Relaxed structures: In3SbS3

In In3SbS3, every In atom was replaced by Sc, Ga or Tl. Each began in the structure of In3SbS3, and the atoms and the lattice relaxed within its symmetry.

In3SbS3 (Cm), relaxed in LDA (SIESTA):
{"group": "Cm", "cell": {"a": 14.028, "b": 4.128, "c": 7.144, "beta": 105.34}, "sites": [["In", "2a", 0.0191, 0.5, 0.5276], ["In", "2a", 0.2833, 0.5, 0.2228], ["In", "2a", 0.4817, 0.5, 0.9817], ["S", "2a", 0.0772, 0, 0.7274], ["S", "2a", 0.3043, 0.5, 0.8983], ["S", "2a", 0.3346, 0, 0.4417], ["Sb", "2a", 0.0824, 0.5, 0.1979]]}

Sc3SbS3 (Cm), unstable to distortion according to a learned potential, relaxed in PBEsol (our DFT code):
{"group": "Cm", "cell": {"a": 13.882, "b": 4.215, "c": 7.451, "beta": 99.5}, "sites": [["S", "2a", 0.0541, 0, 0.6786], ["S", "2a", 0.3252, 0.5, 0.9527], ["S", "2a", 0.3304, 0, 0.4242], ["Sb", "2a", 0.0825, 0.5, 0.1971], ["Sc", "2a", 0.0054, 0.5, 0.5195], ["Sc", "2a", 0.2894, 0.5, 0.2484], ["Sc", "2a", 0.4955, 0.5, 0.977]]}

Sc3SbS3 (Cm), unstable to distortion according to a learned potential, relaxed in HSE06 (our DFT code):
{"group": "Cm", "cell": {"a": 14.371, "b": 4.263, "c": 7.512, "beta": 99.47}, "sites": [["S", "2a", 0.0451, 0, 0.677], ["S", "2a", 0.3309, 0.5, 0.9616], ["S", "2a", 0.3344, 0, 0.4171], ["Sb", "2a", 0.0849, 0.5, 0.1967], ["Sc", "2a", 0.0044, 0.5, 0.5141], ["Sc", "2a", 0.2869, 0.5, 0.2476], ["Sc", "2a", 0.4961, 0.5, 0.9833]]}

Ga3SbS3 (Cm), relaxed in PBEsol (our DFT code):
{"group": "Cm", "cell": {"a": 13.334, "b": 3.878, "c": 6.818, "beta": 99.94}, "sites": [["Ga", "2a", 0.0072, 0, 0.0113], ["Ga", "2a", 0.214, 0, 0.7628], ["Ga", "2a", 0.4955, 0, 0.4895], ["S", "2a", 0.1704, 0.5, 0.5593], ["S", "2a", 0.1759, 0, 0.0658], ["S", "2a", 0.4404, 0.5, 0.3054], ["Sb", "2a", 0.4141, 0, 0.8084]]}

Ga3SbS3 (Cm), relaxed in HSE06 (our DFT code):
{"group": "Cm", "cell": {"a": 13.44, "b": 3.91, "c": 6.883, "beta": 99.62}, "sites": [["Ga", "2a", 0.0054, 0, 0.0089], ["Ga", "2a", 0.2146, 0, 0.7623], ["Ga", "2a", 0.4964, 0, 0.4911], ["S", "2a", 0.1698, 0.5, 0.5642], ["S", "2a", 0.1728, 0, 0.0593], ["S", "2a", 0.4446, 0.5, 0.3088], ["Sb", "2a", 0.4139, 0, 0.8079]]}

Ga3SbS3 (Cm), relaxed in LDA (SIESTA):
{"group": "Cm", "cell": {"a": 13.116, "b": 3.851, "c": 6.722, "beta": 101.08}, "sites": [["Ga", "2a", 0.0099, 0, 0.0151], ["Ga", "2a", 0.2141, 0, 0.7659], ["Ga", "2a", 0.4924, 0, 0.4843], ["S", "2a", 0.1707, 0.5, 0.5537], ["S", "2a", 0.1821, 0, 0.0779], ["S", "2a", 0.4322, 0.5, 0.2978], ["Sb", "2a", 0.416, 0, 0.8078]]}

Tl3SbS3 (Cm), unstable to distortion according to a learned potential, relaxed in PBEsol (our DFT code):
{"group": "Cm", "cell": {"a": 14.755, "b": 4.232, "c": 7.46, "beta": 104.06}, "sites": [["S", "2a", 0.1636, 0.5, 0.5649], ["S", "2a", 0.1893, 0, 0.0893], ["S", "2a", 0.4333, 0.5, 0.2784], ["Sb", "2a", 0.4149, 0, 0.8045], ["Tl", "2a", 0.0179, 0, 0.0103], ["Tl", "2a", 0.2164, 0, 0.7736], ["Tl", "2a", 0.482, 0, 0.4816]]}

Tl3SbS3 (Cm), unstable to distortion according to a learned potential, relaxed in HSE06 (our DFT code):
{"group": "Cm", "cell": {"a": 14.813, "b": 4.287, "c": 7.532, "beta": 101.56}, "sites": [["S", "2a", 0.167, 0.5, 0.5665], ["S", "2a", 0.1791, 0, 0.0707], ["S", "2a", 0.4418, 0.5, 0.2976], ["Sb", "2a", 0.414, 0, 0.8063], ["Tl", "2a", 0.0098, 0, 0.0045], ["Tl", "2a", 0.2167, 0, 0.7664], ["Tl", "2a", 0.489, 0, 0.4906]]}

Tl3SbS3 (Cm), unstable to distortion according to a learned potential, relaxed in LDA (SIESTA):
{"group": "Cm", "cell": {"a": 14.807, "b": 4.232, "c": 7.13, "beta": 115.17}, "sites": [["S", "2a", 0.0838, 0, 0.7873], ["S", "2a", 0.2779, 0.5, 0.8507], ["S", "2a", 0.3528, 0, 0.4401], ["Sb", "2a", 0.0819, 0.5, 0.1981], ["Tl", "2a", 0.048, 0.5, 0.5539], ["Tl", "2a", 0.2786, 0.5, 0.2057], ["Tl", "2a", 0.4596, 0.5, 0.9616]]}

Tl3SbS3 (Cm), held on the lattice of In3SbS3, relaxed in r2SCAN (our DFT code):
{"group": "Cm", "cell": {"a": 14.416, "b": 4.197, "c": 7.354, "beta": 101.53}, "sites": [["S", "2a", 0.1677, 0.5, 0.5485], ["S", "2a", 0.1903, 0, 0.0883], ["S", "2a", 0.4265, 0.5, 0.2875], ["Sb", "2a", 0.4166, 0, 0.8132], ["Tl", "2a", 0.017, 0, 0.0167], ["Tl", "2a", 0.2157, 0, 0.7635], ["Tl", "2a", 0.4836, 0, 0.4849]]}

Tl3SbS3 (Cm), held on the lattice of In3SbS3, relaxed in PBEsol (our DFT code):
{"group": "Cm", "cell": {"a": 14.334, "b": 4.157, "c": 7.314, "beta": 101.38}, "sites": [["S", "2a", 0.1679, 0.5, 0.5451], ["S", "2a", 0.1922, 0, 0.0901], ["S", "2a", 0.4247, 0.5, 0.2861], ["Sb", "2a", 0.4162, 0, 0.8147], ["Tl", "2a", 0.0186, 0, 0.02], ["Tl", "2a", 0.2142, 0, 0.7615], ["Tl", "2a", 0.4837, 0, 0.4849]]}

Tl3SbS3 (Cm), held on the lattice of In3SbS3, relaxed in HSE06 (our DFT code):
{"group": "Cm", "cell": {"a": 14.453, "b": 4.196, "c": 7.387, "beta": 100.57}, "sites": [["S", "2a", 0.169, 0.5, 0.554], ["S", "2a", 0.184, 0, 0.0786], ["S", "2a", 0.4326, 0.5, 0.296], ["Sb", "2a", 0.4154, 0, 0.811], ["Tl", "2a", 0.0123, 0, 0.0113], ["Tl", "2a", 0.2163, 0, 0.7629], ["Tl", "2a", 0.4878, 0, 0.4887]]}

Tl3SbS3 (Cm), held on the lattice of In3SbS3, relaxed in LDA (SIESTA):
{"group": "Cm", "cell": {"a": 14.029, "b": 4.129, "c": 7.142, "beta": 105.48}, "sites": [["S", "2a", 0.0934, 0, 0.7471], ["S", "2a", 0.2922, 0.5, 0.875], ["S", "2a", 0.3343, 0, 0.4561], ["Sb", "2a", 0.0792, 0.5, 0.1924], ["Tl", "2a", 0.0262, 0.5, 0.5367], ["Tl", "2a", 0.2839, 0.5, 0.2221], ["Tl", "2a", 0.4733, 0.5, 0.968]]}
